Relaxed structures: NaGaAs

Biaxial strain was applied to NaGaAs in the (001) plane. Positive strain is tensile. Indices refer to the conventional cell of the ordered crystal (C2/m). The atoms and the rest of the lattice relaxed, so that the only stress is the imposed one.

NaGaAs (C2/m), relaxed in LDA (GPAW):
{"group": "C2/m", "cell": {"a": 9.59, "b": 3.96, "c": 7.13, "beta": 99.7}, "sites": [["As", "4i", 0.1768, 0, 0.7633], ["Ga", "4i", 0.1175, 0.5, 0.9507], ["Na", "4i", 0.1258, 0, 0.3426]]}

NaGaAs (C2/m), relaxed in BEEF-vdW (VASP):
{"group": "C2/m", "cell": {"a": 9.855, "b": 4.083, "c": 7.362, "beta": 99.49}, "sites": [["As", "4i", 0.1773, 0, 0.7647], ["Ga", "4i", 0.118, 0.5, 0.9497], ["Na", "4i", 0.1258, 0, 0.3437]]}

NaGaAs (C2/m), relaxed in B3LYP (our DFT code):
{"group": "C2/m", "cell": {"a": 9.83, "b": 4.084, "c": 7.391, "beta": 99.35}, "sites": [["As", "4i", 0.1776, 0, 0.7688], ["Ga", "4i", 0.1166, 0.5, 0.9486], ["Na", "4i", 0.1279, 0, 0.3499]]}

NaGaAs (C2/m), relaxed in WC (SIESTA):
{"group": "C2/m", "cell": {"a": 9.797, "b": 4.026, "c": 7.235, "beta": 99.73}, "sites": [["As", "4i", 0.1768, 0, 0.7649], ["Ga", "4i", 0.1174, 0.5, 0.9515], ["Na", "4i", 0.1251, 0, 0.3405]]}

NaGaAs (C2/m), -1% biaxial strain in the (001) plane, relaxed in HSE06 (our DFT code):
{"group": "C2/m", "cell": {"a": 9.667, "b": 3.97, "c": 7.347, "beta": 99.55}, "sites": [["As", "4i", 0.1779, 0, 0.7679], ["Ga", "4i", 0.1177, 0.5, 0.9503], ["Na", "4i", 0.126, 0, 0.3471]]}

NaGaAs (C2/m), -1% biaxial strain in the (001) plane, relaxed in PBEsol (our DFT code):
{"group": "C2/m", "cell": {"a": 9.626, "b": 3.953, "c": 7.287, "beta": 99.55}, "sites": [["As", "4i", 0.1776, 0, 0.7664], ["Ga", "4i", 0.1177, 0.5, 0.9511], ["Na", "4i", 0.1252, 0, 0.3448]]}

NaGaAs (C2/m), -1% biaxial strain in the (001) plane, relaxed in r2SCAN (our DFT code):
{"group": "C2/m", "cell": {"a": 9.654, "b": 3.965, "c": 7.283, "beta": 99.57}, "sites": [["As", "4i", 0.1777, 0, 0.767], ["Ga", "4i", 0.1172, 0.5, 0.9502], ["Na", "4i", 0.1257, 0, 0.3443]]}

NaGaAs (C2/m), -1% biaxial strain in the (001) plane, relaxed in BEEF-vdW (VASP):
{"group": "C2/m", "cell": {"a": 9.754, "b": 4.043, "c": 7.421, "beta": 99.39}, "sites": [["As", "4i", 0.1778, 0, 0.7644], ["Ga", "4i", 0.1182, 0.5, 0.9494], ["Na", "4i", 0.1256, 0, 0.3451]]}

NaGaAs (C2/m), -1% biaxial strain in the (001) plane, relaxed in B3LYP (our DFT code):
{"group": "C2/m", "cell": {"a": 9.731, "b": 4.043, "c": 7.454, "beta": 99.2}, "sites": [["As", "4i", 0.1781, 0, 0.7683], ["Ga", "4i", 0.1166, 0.5, 0.9478], ["Na", "4i", 0.1275, 0, 0.3516]]}

NaGaAs (C2/m), -2% biaxial strain in the (001) plane, relaxed in HSE06 (our DFT code):
{"group": "C2/m", "cell": {"a": 9.569, "b": 3.93, "c": 7.412, "beta": 99.43}, "sites": [["As", "4i", 0.1785, 0, 0.7677], ["Ga", "4i", 0.1178, 0.5, 0.9499], ["Na", "4i", 0.1257, 0, 0.3494]]}

NaGaAs (C2/m), -2% biaxial strain in the (001) plane, relaxed in PBEsol (our DFT code):
{"group": "C2/m", "cell": {"a": 9.529, "b": 3.913, "c": 7.357, "beta": 99.44}, "sites": [["As", "4i", 0.1783, 0, 0.7662], ["Ga", "4i", 0.1179, 0.5, 0.9507], ["Na", "4i", 0.125, 0, 0.3474]]}

NaGaAs (C2/m), -2% biaxial strain in the (001) plane, relaxed in r2SCAN (our DFT code):
{"group": "C2/m", "cell": {"a": 9.557, "b": 3.925, "c": 7.348, "beta": 99.44}, "sites": [["As", "4i", 0.1783, 0, 0.7668], ["Ga", "4i", 0.1173, 0.5, 0.9498], ["Na", "4i", 0.1255, 0, 0.3469]]}

NaGaAs (C2/m), -2% biaxial strain in the (001) plane, relaxed in BEEF-vdW (VASP):
{"group": "C2/m", "cell": {"a": 9.656, "b": 4.002, "c": 7.486, "beta": 99.33}, "sites": [["As", "4i", 0.1783, 0, 0.7643], ["Ga", "4i", 0.1183, 0.5, 0.9491], ["Na", "4i", 0.1256, 0, 0.3478]]}

NaGaAs (C2/m), -2% biaxial strain in the (001) plane, relaxed in B3LYP (our DFT code):
{"group": "C2/m", "cell": {"a": 9.633, "b": 4.002, "c": 7.515, "beta": 99.07}, "sites": [["As", "4i", 0.1787, 0, 0.768], ["Ga", "4i", 0.1167, 0.5, 0.947], ["Na", "4i", 0.1271, 0, 0.3533]]}

NaGaAs (C2/m), -3% biaxial strain in the (001) plane, relaxed in HSE06 (our DFT code):
{"group": "C2/m", "cell": {"a": 9.471, "b": 3.89, "c": 7.477, "beta": 99.31}, "sites": [["As", "4i", 0.1791, 0, 0.7675], ["Ga", "4i", 0.118, 0.5, 0.9494], ["Na", "4i", 0.1254, 0, 0.3516]]}

NaGaAs (C2/m), -3% biaxial strain in the (001) plane, relaxed in PBEsol (our DFT code):
{"group": "C2/m", "cell": {"a": 9.432, "b": 3.873, "c": 7.426, "beta": 99.32}, "sites": [["As", "4i", 0.179, 0, 0.7662], ["Ga", "4i", 0.1181, 0.5, 0.9504], ["Na", "4i", 0.1247, 0, 0.35]]}

NaGaAs (C2/m), -3% biaxial strain in the (001) plane, relaxed in r2SCAN (our DFT code):
{"group": "C2/m", "cell": {"a": 9.459, "b": 3.885, "c": 7.414, "beta": 99.31}, "sites": [["As", "4i", 0.179, 0, 0.7667], ["Ga", "4i", 0.1175, 0.5, 0.9493], ["Na", "4i", 0.1253, 0, 0.3495]]}

NaGaAs (C2/m), -3% biaxial strain in the (001) plane, relaxed in LDA (GPAW):
{"group": "C2/m", "cell": {"a": 9.302, "b": 3.842, "c": 7.344, "beta": 99.34}, "sites": [["As", "4i", 0.179, 0, 0.7631], ["Ga", "4i", 0.1182, 0.5, 0.9497], ["Na", "4i", 0.125, 0, 0.351]]}

NaGaAs (C2/m), -3% biaxial strain in the (001) plane, relaxed in BEEF-vdW (VASP):
{"group": "C2/m", "cell": {"a": 9.557, "b": 3.962, "c": 7.564, "beta": 99.25}, "sites": [["As", "4i", 0.1787, 0, 0.7649], ["Ga", "4i", 0.1182, 0.5, 0.9487], ["Na", "4i", 0.1265, 0, 0.3538]]}

NaGaAs (C2/m), -3% biaxial strain in the (001) plane, relaxed in B3LYP (our DFT code):
{"group": "C2/m", "cell": {"a": 9.535, "b": 3.961, "c": 7.578, "beta": 98.94}, "sites": [["As", "4i", 0.1792, 0, 0.7677], ["Ga", "4i", 0.1167, 0.5, 0.9462], ["Na", "4i", 0.1268, 0, 0.3551]]}

NaGaAs (C2/m), -3% biaxial strain in the (001) plane, relaxed in WC (SIESTA):
{"group": "C2/m", "cell": {"a": 9.503, "b": 3.905, "c": 7.445, "beta": 99.38}, "sites": [["As", "4i", 0.1787, 0, 0.7645], ["Ga", "4i", 0.1181, 0.5, 0.9506], ["Na", "4i", 0.1246, 0, 0.3488]]}

NaGaAs (C2/m), -3% biaxial strain in the (001) plane, other dimensions held, relaxed in HSE06 (our DFT code):
{"group": "C2/m", "cell": {"a": 9.471, "b": 3.89, "c": 7.275, "beta": 99.4}, "sites": [["As", "4i", 0.1787, 0, 0.7636], ["Ga", "4i", 0.1179, 0.5, 0.9492], ["Na", "4i", 0.1247, 0, 0.3485]]}

NaGaAs (C2/m), -3% biaxial strain in the (001) plane, other dimensions held, relaxed in PBEsol (our DFT code):
{"group": "C2/m", "cell": {"a": 9.432, "b": 3.873, "c": 7.211, "beta": 99.39}, "sites": [["As", "4i", 0.1785, 0, 0.7619], ["Ga", "4i", 0.118, 0.5, 0.9499], ["Na", "4i", 0.1237, 0, 0.3459]]}

NaGaAs (C2/m), -3% biaxial strain in the (001) plane, other dimensions held, relaxed in r2SCAN (our DFT code):
{"group": "C2/m", "cell": {"a": 9.459, "b": 3.885, "c": 7.211, "beta": 99.42}, "sites": [["As", "4i", 0.1785, 0, 0.7627], ["Ga", "4i", 0.1174, 0.5, 0.949], ["Na", "4i", 0.1244, 0, 0.3457]]}

NaGaAs (C2/m), -3% biaxial strain in the (001) plane, other dimensions held, relaxed in BEEF-vdW (VASP):
{"group": "C2/m", "cell": {"a": 9.557, "b": 3.962, "c": 7.357, "beta": 99.22}, "sites": [["As", "4i", 0.1784, 0, 0.7608], ["Ga", "4i", 0.1183, 0.5, 0.9484], ["Na", "4i", 0.1249, 0, 0.346]]}

NaGaAs (C2/m), -3% biaxial strain in the (001) plane, other dimensions held, relaxed in B3LYP (our DFT code):
{"group": "C2/m", "cell": {"a": 9.535, "b": 3.961, "c": 7.388, "beta": 99.06}, "sites": [["As", "4i", 0.1789, 0, 0.7645], ["Ga", "4i", 0.1167, 0.5, 0.9464], ["Na", "4i", 0.1262, 0, 0.3528]]}
